Relaxed structures from a DFT study of these cases:
- interstitial O in Ni3Si (Pm-3m)
- off-center O on Si's site in Ni3Si (Pm-3m)
- off-center O on Ni's site in Ni3Si (Pm-3m)

They can include metastable forms and reference structures, such as a clean host or a free molecule. Learned potentials proposed many of the starting structures, and made any amorphous part.

A periodic cell (Ni162OSi54), relaxed in r2SCAN:
217
Lattice="10.394 0 10.394 0 10.394 10.394 -10.394 0 10.394" pbc="T T T"
Ni 1.737 1.737 3.491
Ni 5.207 -0.001 5.207
Ni -3.475 1.735 5.22
Ni -0.01 1.728 5.191
Ni 3.467 1.728 5.204
Ni -1.736 3.472 5.211
Ni 1.728 3.467 5.204
Ni -0.001 5.207 5.207
Si -0.001 -0.001 6.935
Si 3.463 0 6.933
Ni -5.174 1.735 6.92
Ni -1.728 1.734 6.935
Ni 1.726 1.726 6.925
Ni 5.194 1.734 6.929
Si -3.46 3.469 6.934
Si 0 3.463 6.933
Si 3.463 3.463 6.928
Ni -1.732 5.201 6.934
Ni 1.734 5.194 6.929
Ni 1.731 0.001 8.665
Ni 5.196 0.002 8.663
Ni -3.459 1.734 8.666
Ni 0.001 1.731 8.665
Ni 3.461 1.731 8.659
Ni -5.183 3.472 8.658
Ni -1.73 3.466 8.664
Ni 1.731 3.461 8.659
Ni 5.191 3.465 8.659
Ni -3.46 5.201 8.662
Ni 0.002 5.196 8.663
Ni 3.465 5.191 8.659
Ni -1.734 6.924 8.661
Si -3.459 -0.001 10.393
Si 0.001 0.001 10.395
Si 3.463 0.001 10.395
Si 6.921 0.004 10.398
Ni -5.203 1.728 10.384
Ni -1.729 1.731 10.395
Ni 1.734 1.734 10.396
Ni 5.19 1.735 10.392
Ni 8.638 1.756 10.4
Si -3.461 3.463 10.394
Si 0.001 3.463 10.395
Si 3.463 3.463 10.394
Si 6.918 3.471 10.39
Ni -5.187 5.207 10.394
Ni -1.731 5.196 10.396
Ni 1.735 5.19 10.392
Ni 5.195 5.195 10.391
Si -3.47 6.924 10.397
Si 0.004 6.921 10.398
Si 3.471 6.918 10.39
Ni -1.76 8.634 10.4
Ni 1.756 8.638 10.4
O -9.605 0.789 11.183
Ni -1.729 0.001 12.125
Ni 1.734 0.002 12.128
Ni 8.638 0.006 12.15
Ni -6.903 1.737 12.131
Ni -3.469 1.726 12.12
Ni 0.002 1.734 12.128
Ni 3.466 1.735 12.129
Ni 6.912 1.728 12.122
Ni -5.19 3.467 12.122
Ni -1.735 3.461 12.125
Ni 1.735 3.466 12.129
Ni 5.198 3.468 12.127
Ni 8.584 3.508 12.136
Ni -3.465 5.194 12.128
Ni -0.002 5.19 12.129
Ni 3.468 5.198 12.127
Ni -5.2 6.929 12.128
Ni -1.74 6.919 12.136
Ni 1.728 6.912 12.122
Ni 0.006 8.638 12.15
Ni 3.508 8.584 12.136
Ni -3.475 8.654 12.136
Ni 10.266 1.902 12.296
Ni 1.902 10.266 12.296
Si -3.461 0 13.857
Si 0.001 0.001 13.857
Si 3.463 0 13.857
Ni -5.19 1.728 13.861
Ni -1.735 1.731 13.855
Ni 1.735 1.735 13.86
Ni 5.198 1.733 13.862
Ni 8.584 1.742 13.902
Si -6.937 3.457 13.851
Si -3.466 3.463 13.857
Si 0 3.463 13.857
Si 3.465 3.465 13.859
Si 6.914 3.475 13.869
Si 10.385 3.515 13.909
Ni -5.201 5.193 13.856
Ni -1.735 5.191 13.859
Ni 1.733 5.198 13.862
Ni 5.197 5.197 13.863
Si -6.931 6.928 13.857
Si -3.47 6.924 13.859
Si -0.004 6.918 13.865
Si 3.475 6.914 13.869
Ni 1.742 8.584 13.902
Ni -1.74 8.654 13.868
Si -3.476 10.39 13.865
Si -0.031 10.363 13.902
Si 3.515 10.385 13.909
Ni -1.731 0.002 15.59
Ni -3.465 1.734 15.588
Ni -0.002 1.735 15.584
Ni 3.468 1.733 15.592
Ni -5.201 3.462 15.587
Ni -1.735 3.465 15.585
Ni 1.733 3.468 15.592
Ni 5.197 3.469 15.591
Ni -6.932 5.193 15.587
Ni -3.469 5.194 15.588
Ni -0.003 5.195 15.589
Ni 3.469 5.197 15.591
Ni 6.93 5.201 15.595
Ni -8.66 6.929 15.588
Ni -5.2 6.925 15.588
Ni -1.737 6.924 15.591
Ni 1.735 6.92 15.614
Ni 5.201 6.93 15.595
Ni 8.662 6.934 15.595
Ni -3.47 8.657 15.591
Ni -0.005 8.652 15.608
Ni 3.472 8.658 15.605
Ni 6.934 8.662 15.595
Ni -5.199 10.391 15.589
Ni -1.742 10.389 15.608
Ni 1.728 10.384 15.585
Si -3.47 0.003 17.318
Si 0.004 0.004 17.315
Ni -1.74 1.742 17.314
Ni 1.728 1.728 17.306
Si -3.47 3.465 17.318
Si -0.004 3.471 17.312
Si 3.475 3.475 17.308
Ni -5.2 5.194 17.319
Ni -1.737 5.197 17.318
Ni 1.735 5.22 17.314
Ni 5.201 5.201 17.324
Si -10.391 6.924 17.318
Si -6.929 6.924 17.318
Si -3.468 6.926 17.32
Si -0.004 6.93 17.324
Si 3.469 6.934 17.328
Si 6.932 6.932 17.326
Ni -8.652 8.654 17.314
Ni -5.197 8.657 17.318
Ni -1.737 8.657 17.325
Ni 1.734 8.666 17.329
Ni 5.201 8.662 17.328
Si -6.923 10.39 17.312
Si -3.464 10.39 17.324
Ni -1.76 0.006 19.028
Ni 1.756 0.006 19.032
Ni -3.475 1.742 19.048
Ni 3.508 1.742 18.978
Ni 0.006 1.756 19.032
Ni -1.74 3.474 19.048
Ni 1.742 3.508 18.978
Ni -0.005 5.214 19.046
Ni -8.652 6.919 19.048
Ni -10.388 8.634 19.028
Ni -6.92 8.654 19.048
Ni -5.18 10.389 19.046
Ni -3.47 5.197 19.051
Ni 3.472 5.211 19.052
Ni -5.197 6.924 19.051
Ni -1.737 6.931 19.051
Ni 1.734 6.935 19.06
Ni 5.201 6.934 19.056
Ni -3.463 8.657 19.051
Ni -0.001 8.662 19.056
Ni 3.466 8.664 19.058
Ni 6.924 8.661 19.055
Ni -1.732 10.393 19.056
Si 10.229 10.229 20.623
Ni 1.902 1.902 20.66
Si -0.031 3.508 20.757
Si 3.515 3.515 20.779
Ni -1.742 5.214 20.783
Ni 1.728 5.191 20.778
Si -3.464 6.93 20.784
Si -0.001 6.935 20.788
Si 3.463 6.933 20.788
Ni -5.18 8.652 20.783
Ni -1.732 8.662 20.787
Ni 1.731 8.665 20.789
Ni 5.196 8.663 20.79
Si -6.886 10.363 20.757
Ni 1.737 3.491 22.525
Ni -3.475 5.22 22.523
Ni -0.01 5.191 22.516
Ni 3.467 5.204 22.516
Ni -5.174 6.92 22.523
Ni -1.728 6.935 22.522
Ni 1.726 6.925 22.514
Ni -3.459 8.666 22.522
Ni 0.001 8.665 22.519
Ni 3.461 8.659 22.519
Ni -5.203 10.384 22.516
Ni 5.19 10.392 22.523
Ni 1.731 8.659 24.249
Ni -1.736 5.211 24.26
Ni 1.728 5.204 24.255
Si -3.46 6.934 24.257
Si 0 6.933 24.251
Ni -5.183 8.658 24.26
Ni -1.73 8.664 24.254
Ni 5.191 8.659 24.253
Ni 0.002 8.663 25.984
Ni 3.465 8.659 25.979
Ni 1.735 10.392 25.978
Ni -1.734 8.661 27.712

A periodic cell (Ni162OSi54), relaxed in r2SCAN:
217
Lattice="10.394 0 10.394 0 10.394 10.394 -10.394 0 10.394" pbc="T T T"
O 0 0 2.393
Si -3.455 0 3.456
Si 3.455 0 3.456
Si 0 3.455 3.456
Si 0 0 4.036
Ni -5.188 0 5.195
Ni 5.188 0 5.195
Ni 0 5.188 5.195
Ni -1.814 0 5.252
Ni 1.814 0 5.252
Ni 0 1.814 5.252
Si -3.493 0 6.965
Si 0 0 6.958
Si 3.493 0 6.965
Ni -1.742 1.742 6.953
Ni 1.742 1.742 6.953
Si 0 3.493 6.965
Ni -5.201 0 8.663
Ni -1.734 0 8.673
Ni 1.734 0 8.673
Ni 5.201 0 8.663
Ni -3.468 1.736 8.669
Ni 0 1.734 8.673
Ni 3.468 1.736 8.669
Ni -5.197 3.466 8.663
Ni -1.736 3.468 8.669
Ni 1.736 3.468 8.669
Ni 5.197 3.466 8.663
Ni -3.466 5.197 8.663
Ni 0 5.201 8.663
Ni 3.466 5.197 8.663
Si -6.915 0 10.389
Si -3.466 0 10.399
Si 0 0 10.402
Si 3.466 0 10.399
Si 6.915 0 10.389
Ni -5.194 1.732 10.393
Ni -1.735 1.735 10.398
Ni 1.735 1.735 10.398
Ni 5.194 1.732 10.393
Si -3.466 3.466 10.399
Si 0 3.466 10.399
Si 3.466 3.466 10.399
Ni -5.197 5.197 10.393
Ni -1.732 5.194 10.393
Ni 1.732 5.194 10.393
Ni 5.197 5.197 10.393
Si 0 6.915 10.389
Ni -8.562 0 12.057
Ni -5.198 0 12.128
Ni -1.733 0 12.126
Ni 1.733 0 12.126
Ni 5.198 0 12.128
Ni 8.562 0 12.057
Ni -3.465 1.731 12.129
Ni 0 1.733 12.126
Ni 3.465 1.731 12.129
Ni -6.915 1.758 12.119
Ni 6.915 1.758 12.119
Ni -8.636 3.479 12.119
Ni -5.192 3.468 12.125
Ni -1.731 3.465 12.129
Ni 1.731 3.465 12.129
Ni 5.192 3.468 12.125
Ni 8.636 3.479 12.119
Ni -3.468 5.192 12.125
Ni 0 5.198 12.128
Ni 3.468 5.192 12.125
Ni -1.758 6.915 12.119
Ni 1.758 6.915 12.119
Ni -3.479 8.636 12.119
Ni 0 8.562 12.057
Ni 3.479 8.636 12.119
Si -3.466 0 13.858
Si 0 0 13.854
Si 3.466 0 13.858
Ni -5.202 1.732 13.858
Ni -1.732 1.732 13.856
Ni 1.732 1.732 13.856
Ni 5.202 1.732 13.858
Ni -8.619 1.775 13.876
Ni 8.619 1.775 13.876
Si -6.92 3.474 13.862
Si -3.466 3.466 13.854
Si 0 3.466 13.858
Si 3.466 3.466 13.854
Si 6.92 3.474 13.862
Ni -8.662 5.192 13.858
Ni -5.197 5.197 13.857
Ni -1.732 5.202 13.858
Ni 1.732 5.202 13.858
Ni 5.197 5.197 13.857
Ni 8.662 5.192 13.858
Si -3.474 6.92 13.862
Si 0 6.939 13.85
Si 3.474 6.92 13.862
Ni -1.775 8.619 13.876
Ni 1.775 8.619 13.876
Ni -5.192 8.662 13.858
Ni 5.192 8.662 13.858
Ni -1.733 0 15.586
Ni 1.733 0 15.586
Ni -6.912 1.749 15.612
Ni -3.468 1.733 15.58
Ni 0 1.733 15.586
Ni 3.468 1.733 15.58
Ni 6.912 1.749 15.612
Ni -8.645 3.482 15.612
Ni -5.192 3.469 15.591
Ni -1.733 3.468 15.58
Ni 1.733 3.468 15.58
Ni 5.192 3.469 15.591
Ni 8.645 3.482 15.612
Ni -6.925 5.202 15.591
Ni -3.469 5.192 15.591
Ni 0 5.206 15.589
Ni 3.469 5.192 15.591
Ni 6.925 5.202 15.591
Ni -5.202 6.925 15.591
Ni -1.749 6.912 15.612
Ni 1.749 6.912 15.612
Ni 5.202 6.925 15.591
Ni -3.482 8.645 15.612
Ni 0 8.58 15.646
Ni 3.482 8.645 15.612
Si -3.477 0 17.302
Si 0 0 17.3
Si 3.477 0 17.302
Ni -5.189 1.736 17.326
Ni -1.744 1.744 17.306
Ni 1.744 1.744 17.306
Ni 5.189 1.736 17.326
Si -6.924 3.47 17.329
Si -3.466 3.466 17.322
Si 0 3.477 17.302
Si 3.466 3.466 17.322
Si 6.924 3.47 17.329
Ni -8.658 5.205 17.326
Ni -5.197 5.197 17.325
Ni -1.736 5.189 17.326
Ni 1.736 5.189 17.326
Ni 5.197 5.197 17.325
Ni 8.658 5.205 17.326
Si -6.928 6.928 17.322
Si -3.47 6.924 17.329
Si 3.47 6.924 17.329
Si 6.928 6.928 17.322
Ni -8.65 8.65 17.306
Ni -5.205 8.658 17.326
Ni -1.742 8.652 17.347
Ni 1.742 8.652 17.347
Ni 5.205 8.658 17.326
Ni 8.65 8.65 17.306
Si 0 6.901 17.359
Ni -1.753 0 19.004
Ni 1.753 0 19.004
Ni -3.468 1.733 19.05
Ni 3.468 1.733 19.05
Ni 0 1.753 19.004
Ni -1.733 3.468 19.05
Ni 1.733 3.468 19.05
Ni -8.661 6.926 19.05
Ni 8.661 6.926 19.05
Ni -6.926 8.661 19.05
Ni 6.926 8.661 19.05
Ni -3.466 5.197 19.057
Ni 0 5.193 19.057
Ni 3.466 5.197 19.057
Ni -5.197 6.928 19.057
Ni -1.736 6.926 19.063
Ni 1.736 6.926 19.063
Ni 5.197 6.928 19.057
Ni -3.468 8.659 19.063
Ni 0 8.661 19.067
Ni 3.468 8.659 19.063
Si 0 0 20.573
Ni -1.729 1.729 20.754
Ni 1.729 1.729 20.754
Si -3.464 3.464 20.78
Si 0 3.479 20.783
Si 3.464 3.464 20.78
Ni -1.732 5.2 20.787
Ni 1.732 5.2 20.787
Si -6.93 6.93 20.78
Si -3.466 6.928 20.793
Si 0 6.928 20.793
Si 3.466 6.928 20.793
Si 6.93 6.93 20.78
Ni -8.665 8.665 20.754
Ni -5.194 8.662 20.787
Ni -1.735 8.659 20.792
Ni 1.735 8.659 20.792
Ni 5.194 8.662 20.787
Ni 8.665 8.665 20.754
Ni 0 1.833 22.451
Ni -3.468 5.202 22.519
Ni 0 5.196 22.522
Ni 3.468 5.202 22.519
Ni -5.192 6.926 22.519
Ni -1.731 6.929 22.523
Ni 1.731 6.929 22.523
Ni 5.192 6.926 22.519
Ni -3.465 8.663 22.523
Ni 0 8.661 22.52
Ni 3.465 8.663 22.523
Si -3.466 6.928 24.248
Si 3.466 6.928 24.248
Si 0 6.928 24.252
Ni -1.732 8.662 24.25
Ni 1.732 8.662 24.25
Ni -1.733 6.926 25.974
Ni 1.733 6.926 25.974
Ni -3.468 8.661 25.974
Ni 0 8.661 25.98
Ni 3.468 8.661 25.974
Si 0 6.917 27.696
Ni 0 8.641 29.399

A periodic cell (Ni162OSi53), relaxed in r2SCAN:
216
Lattice="10.394 0 10.394 0 10.394 10.394 -10.394 0 10.394" pbc="T T T"
Ni 0 1.76 1.759
Si 0 0.02 3.433
Ni -1.73 0 5.179
Ni 1.73 0 5.179
Ni -3.467 1.733 5.199
Ni 0 1.733 5.19
Ni 3.467 1.733 5.199
Ni -1.734 3.471 5.208
Ni 1.734 3.471 5.208
Ni 0 5.2 5.202
Si 0 -0.001 6.925
Ni -5.195 1.733 6.927
Ni -1.733 1.72 6.925
Ni 1.733 1.72 6.925
Ni 5.195 1.733 6.927
Si 0 3.451 6.92
Ni -1.746 3.452 8.648
Ni 1.746 3.452 8.648
Ni 0 5.155 8.649
Ni -5.215 0 8.664
Ni 5.215 0 8.664
Ni -3.469 1.72 8.661
Ni 0 1.732 8.66
Ni 3.469 1.72 8.661
Ni -5.186 3.471 8.66
Ni 5.186 3.471 8.66
Ni -1.703 6.922 8.691
Ni 1.703 6.922 8.691
Si -6.961 0.02 10.394
Si -3.469 -0.001 10.394
Si 3.469 -0.001 10.394
Si 6.961 0.02 10.394
Ni -5.204 1.733 10.394
Ni -1.734 1.732 10.394
Ni 1.734 1.732 10.394
Ni 5.204 1.733 10.394
Ni -8.635 1.76 10.394
Ni 8.635 1.76 10.394
Si 0 3.443 10.394
Si -3.474 3.451 10.394
Si 3.474 3.451 10.394
Ni -5.192 5.2 10.394
Ni -1.745 5.155 10.394
Ni 1.745 5.155 10.394
Ni 5.192 5.2 10.394
Si 0 6.77 10.394
O 0 9.515 10.394
Ni -5.215 0 12.124
Ni 5.215 0 12.124
Ni -3.469 1.72 12.127
Ni 0 1.732 12.128
Ni 3.469 1.72 12.127
Ni -6.921 1.76 12.133
Ni 6.921 1.76 12.133
Ni -5.186 3.471 12.128
Ni -1.746 3.452 12.14
Ni 1.746 3.452 12.14
Ni 5.186 3.471 12.128
Ni -6.927 5.199 12.125
Ni -3.461 5.206 12.127
Ni 0 5.155 12.139
Ni 3.461 5.206 12.127
Ni 6.927 5.199 12.125
Ni -1.703 6.922 12.097
Ni 1.703 6.922 12.097
Ni -3.462 8.645 12.12
Ni 3.462 8.645 12.12
Ni 0 8.702 12.128
Ni -8.6 0.032 12.189
Ni 8.6 0.032 12.189
Si -6.922 0.004 13.866
Si 0 -0.001 13.863
Si 6.922 0.004 13.866
Ni -5.195 1.733 13.861
Ni -1.733 1.72 13.863
Ni 1.733 1.72 13.863
Ni 5.195 1.733 13.861
Ni -8.655 1.76 13.867
Ni 8.655 1.76 13.867
Si -6.926 3.474 13.862
Si -3.467 3.464 13.861
Si 0 3.451 13.868
Si 3.467 3.464 13.861
Si 6.926 3.474 13.862
Ni -8.663 5.199 13.861
Ni -5.196 5.201 13.859
Ni -1.733 5.206 13.855
Ni 1.733 5.206 13.855
Ni 5.196 5.201 13.859
Ni 8.663 5.199 13.861
Si -3.461 6.93 13.855
Si 0 6.933 13.863
Si 3.461 6.93 13.855
Ni -1.726 8.645 13.856
Ni 1.726 8.645 13.856
Ni -5.195 8.662 13.857
Ni 5.195 8.662 13.857
Ni -1.73 0 15.609
Ni 1.73 0 15.609
Ni -3.467 1.733 15.589
Ni 0 1.733 15.598
Ni 3.467 1.733 15.589
Ni -5.197 3.468 15.591
Ni -1.734 3.471 15.58
Ni 1.734 3.471 15.58
Ni 5.197 3.468 15.591
Ni -6.929 5.201 15.592
Ni -3.465 5.201 15.59
Ni 0 5.2 15.586
Ni 3.465 5.201 15.59
Ni 6.929 5.201 15.592
Ni -5.197 6.933 15.591
Ni -1.732 6.93 15.596
Ni 1.732 6.93 15.596
Ni 5.197 6.933 15.591
Ni -6.931 8.662 15.594
Ni -3.463 8.662 15.589
Ni 0 8.666 15.592
Ni 3.463 8.662 15.589
Ni 6.931 8.662 15.594
Ni -5.197 10.392 15.591
Ni 5.197 10.392 15.591
Si -3.472 0.004 17.316
Si 3.472 0.004 17.316
Ni -1.739 1.76 17.315
Ni 1.739 1.76 17.315
Si -6.927 3.464 17.321
Si -3.468 3.474 17.32
Si 0 3.474 17.323
Si 3.468 3.474 17.32
Si 6.927 3.464 17.321
Ni -8.661 5.206 17.327
Ni -5.198 5.201 17.323
Ni -1.731 5.199 17.321
Ni 1.731 5.199 17.321
Ni 5.198 5.201 17.323
Ni 8.661 5.206 17.327
Si -6.933 6.93 17.327
Si -3.464 6.931 17.324
Si 0 6.93 17.323
Si 3.464 6.931 17.324
Si 6.933 6.93 17.327
Ni -8.668 8.645 17.326
Ni 8.668 8.645 17.326
Ni -5.2 8.662 17.325
Ni -1.733 8.668 17.322
Ni 1.733 8.668 17.322
Ni 5.2 8.662 17.325
Si -3.466 10.392 17.322
Si 3.466 10.392 17.322
Si 0 0.02 17.355
Ni -1.794 0.032 18.994
Ni 1.794 0.032 18.994
Ni -3.473 1.76 19.049
Ni 0 1.76 19.029
Ni 3.473 1.76 19.049
Ni -1.735 3.475 19.053
Ni 1.735 3.475 19.053
Ni -6.933 5.206 19.055
Ni -3.467 5.199 19.057
Ni 0 5.196 19.058
Ni 3.467 5.199 19.057
Ni 6.933 5.206 19.055
Ni -5.192 6.93 19.057
Ni -1.734 6.93 19.054
Ni 1.734 6.93 19.054
Ni 5.192 6.93 19.057
Ni -6.932 8.645 19.062
Ni 6.932 8.645 19.062
Ni -3.466 8.668 19.055
Ni 0 8.659 19.054
Ni 3.466 8.668 19.055
Ni -1.729 10.393 19.059
Ni 1.729 10.393 19.059
Si 0 3.412 20.788
Si -3.465 3.474 20.788
Si 3.465 3.474 20.788
Ni -1.73 5.196 20.788
Ni 1.73 5.196 20.788
Si -6.925 6.933 20.788
Si -3.465 6.93 20.788
Si 0 6.927 20.788
Si 3.465 6.93 20.788
Si 6.925 6.933 20.788
Ni -8.66 8.702 20.788
Ni -5.196 8.666 20.788
Ni -1.734 8.659 20.788
Ni 1.734 8.659 20.788
Ni 5.196 8.666 20.788
Ni 8.66 8.702 20.788
Si 0 10.39 20.788
Ni -1.735 3.475 22.523
Ni 1.735 3.475 22.523
Ni 0 5.196 22.518
Ni -5.192 6.93 22.52
Ni -1.734 6.93 22.522
Ni 1.734 6.93 22.522
Ni 5.192 6.93 22.52
Ni -3.466 8.668 22.521
Ni 0 8.659 22.522
Ni 3.466 8.668 22.521
Ni -1.729 10.393 22.517
Ni 1.729 10.393 22.517
Si 0 3.474 24.253
Si -3.464 6.931 24.252
Si 0 6.93 24.253
Si 3.464 6.931 24.252
Ni -1.733 8.668 24.255
Ni 1.733 8.668 24.255
Si -3.466 10.392 24.254
Si 3.466 10.392 24.254
Ni -1.732 6.93 25.981
Ni 1.732 6.93 25.981
Ni 0 8.666 25.984
Si 0 6.933 27.713
Ni 0 8.702 29.448

A periodic cell (Ni162OSi53, net moment 4.7 μB), relaxed in r2SCAN:
216
Lattice="10.394 0 10.394 0 10.394 10.394 -10.394 0 10.394" pbc="T T T"
Ni -1.737 1.738 3.48
Ni 1.718 1.718 3.456
Ni -5.197 0 5.197
Ni 5.195 0 5.195
Ni -3.466 1.734 5.201
Ni -0.002 1.729 5.202
Ni 3.459 1.727 5.19
Ni -1.733 3.466 5.201
Ni 1.727 3.459 5.19
Ni 0 5.195 5.195
Si -3.464 -0.001 6.93
Si 0 0 6.935
Si 3.467 0.001 6.933
Si 6.926 0 6.926
Ni -5.193 1.734 6.928
Ni -1.732 1.733 6.932
Ni 1.735 1.735 6.932
Ni 5.19 1.732 6.925
Si -3.463 3.468 6.931
Si 0.001 3.467 6.933
Si 3.463 3.463 6.927
Ni -1.73 5.196 6.93
Ni 1.732 5.19 6.925
Si 0 6.926 6.926
Ni 8.637 0 8.637
Ni 0 8.637 8.637
Ni -1.731 0 8.663
Ni 1.733 0.001 8.663
Ni 5.206 0.001 8.665
Ni -6.914 1.738 8.657
Ni -3.462 1.733 8.662
Ni 0.001 1.733 8.663
Ni 3.467 1.731 8.667
Ni -5.193 3.466 8.661
Ni -1.729 3.468 8.665
Ni 1.731 3.467 8.667
Ni 5.194 3.465 8.662
Ni -3.464 5.196 8.664
Ni 0.001 5.206 8.665
Ni 3.465 5.194 8.662
Si -3.459 0 10.394
Si 0.002 0.002 10.396
Si 3.471 0.002 10.396
Si 6.979 -0.001 10.393
Ni -5.192 1.729 10.392
Ni -1.731 1.733 10.395
Ni 1.733 1.733 10.395
Ni 5.208 1.731 10.396
Si -3.461 3.467 10.395
Si 0.002 3.471 10.396
Si 3.465 3.465 10.396
Si 6.921 3.468 10.392
Ni -5.199 5.195 10.394
Ni -1.729 5.206 10.395
Ni 1.731 5.208 10.396
Ni 5.197 5.197 10.394
Si -3.468 6.926 10.394
Si 3.468 6.921 10.392
Si -0.001 6.979 10.393
Ni -1.757 8.637 10.394
O -9.911 0.484 10.878
Ni -1.731 0.001 12.127
Ni 1.733 0.001 12.127
Ni 5.208 0.002 12.125
Ni -6.938 1.718 12.112
Ni -3.462 1.735 12.129
Ni 0.001 1.733 12.127
Ni 3.467 1.731 12.125
Ni 6.928 1.747 12.141
Ni 10.326 1.737 12.131
Ni -5.204 3.459 12.121
Ni -1.727 3.467 12.125
Ni 1.731 3.467 12.125
Ni 5.195 3.467 12.127
Ni -3.469 5.19 12.126
Ni 0.002 5.208 12.125
Ni 3.467 5.195 12.127
Ni 6.928 5.201 12.128
Ni -1.747 6.922 12.131
Ni 1.747 6.928 12.141
Ni 5.201 6.928 12.128
Ni -3.472 8.648 12.131
Ni 1.737 10.326 12.131
Ni -0.014 8.612 12.169
Ni -1.782 10.38 12.169
Si -6.942 3.452 13.846
Si -3.461 0.001 13.861
Si 0.002 0.002 13.865
Si 3.465 0.001 13.859
Ni -5.204 1.727 13.853
Ni -1.727 1.731 13.861
Ni 1.731 1.731 13.861
Ni 5.195 1.733 13.861
Si -3.467 3.463 13.857
Si 0.001 3.465 13.859
Si 3.465 3.465 13.859
Si 6.926 3.469 13.863
Si 10.388 3.471 13.865
Ni -5.204 5.19 13.854
Ni -1.732 5.194 13.859
Ni 1.733 5.195 13.861
Ni 5.198 5.198 13.861
Si -6.931 6.927 13.857
Si -3.472 6.922 13.86
Si -0.002 6.921 13.863
Si 3.469 6.926 13.863
Si 6.931 6.931 13.862
Ni -1.746 8.648 13.87
Ni 1.738 8.657 13.874
Si -0.025 10.369 13.888
Si 3.471 10.388 13.865
Ni -1.729 0.001 15.6
Ni 1.731 0.002 15.603
Ni -3.469 1.732 15.584
Ni 0.002 1.731 15.603
Ni 3.467 1.733 15.589
Ni -5.204 3.46 15.584
Ni -1.732 3.465 15.588
Ni 1.733 3.467 15.589
Ni 5.198 3.467 15.592
Ni -6.934 5.19 15.584
Ni -3.47 5.192 15.586
Ni 0 5.197 15.591
Ni 3.467 5.198 15.592
Ni 6.931 5.199 15.593
Ni -5.202 6.924 15.586
Ni -1.736 6.924 15.594
Ni 1.734 6.928 15.595
Ni 5.199 6.931 15.593
Ni -3.47 8.658 15.594
Ni -0.003 8.655 15.597
Ni 3.466 8.661 15.595
Ni -1.739 10.391 15.597
Ni 1.729 10.392 15.596
Ni -1.747 1.737 17.316
Ni 1.747 1.747 17.322
Si -3.472 3.466 17.316
Si -0.002 3.468 17.315
Si 3.469 3.469 17.32
Ni -5.202 5.192 17.318
Ni -1.736 5.2 17.318
Ni 1.734 5.201 17.322
Ni 5.199 5.199 17.325
Si -6.928 6.922 17.316
Si -3.469 6.926 17.32
Si -0.001 6.93 17.324
Si 3.468 6.931 17.325
Si 6.929 6.929 17.323
Ni -8.657 8.648 17.316
Ni -5.194 8.658 17.318
Ni -1.734 8.66 17.325
Ni 1.733 8.662 17.326
Ni 5.196 8.664 17.324
Ni 8.656 8.656 17.321
Si -0.001 -0.001 17.373
Ni -3.472 1.737 19.042
Ni -0.014 1.775 19.006
Ni -1.746 3.476 19.042
Ni -0.003 5.203 19.049
Ni -8.657 6.922 19.042
Ni 8.656 6.927 19.05
Ni -6.918 8.648 19.042
Ni 6.927 8.656 19.05
Ni -8.619 10.38 19.006
Ni -5.191 10.391 19.049
Ni 1.738 3.48 19.051
Ni -3.47 5.2 19.052
Ni 3.466 5.201 19.055
Ni -5.194 6.924 19.052
Ni -1.734 6.93 19.054
Ni 1.733 6.932 19.056
Ni 5.196 6.93 19.058
Ni -3.464 8.66 19.054
Ni 0 8.663 19.057
Ni 3.468 8.665 19.059
Ni 1.737 1.737 20.72
Ni -1.782 1.775 20.774
Si -0.025 3.494 20.763
Si 3.471 3.471 20.782
Ni -1.739 5.203 20.785
Ni 1.729 5.202 20.787
Si -3.464 6.93 20.787
Si 0 6.935 20.788
Si 3.467 6.933 20.789
Ni -8.619 8.612 20.774
Ni -5.191 8.655 20.785
Ni -1.731 8.663 20.788
Ni 1.733 8.663 20.789
Ni 5.206 8.665 20.789
Si -6.9 10.369 20.763
Ni -1.737 3.48 22.526
Ni 1.718 3.456 22.506
Ni -0.002 5.202 22.517
Ni 3.459 5.19 22.515
Ni -1.732 6.932 22.521
Ni 1.735 6.932 22.523
Ni 5.19 6.925 22.521
Ni -6.914 8.657 22.526
Ni -3.462 8.662 22.521
Ni 0.001 8.663 22.521
Ni 3.467 8.667 22.519
Ni -5.192 10.392 22.517
Ni 1.727 5.19 24.247
Ni -1.733 5.201 24.254
Si 0.001 6.933 24.255
Ni -5.193 8.661 24.254
Ni -1.729 8.665 24.256
Ni 1.731 8.667 24.255
Ni 5.194 8.662 24.253
Si 6.921 10.392 24.257
Ni -1.73 6.93 25.984
Ni 1.732 6.925 25.978
Ni -3.464 8.664 25.984
Ni 0.001 8.665 25.994
Ni 3.465 8.662 25.982
Si 3.468 10.392 27.709
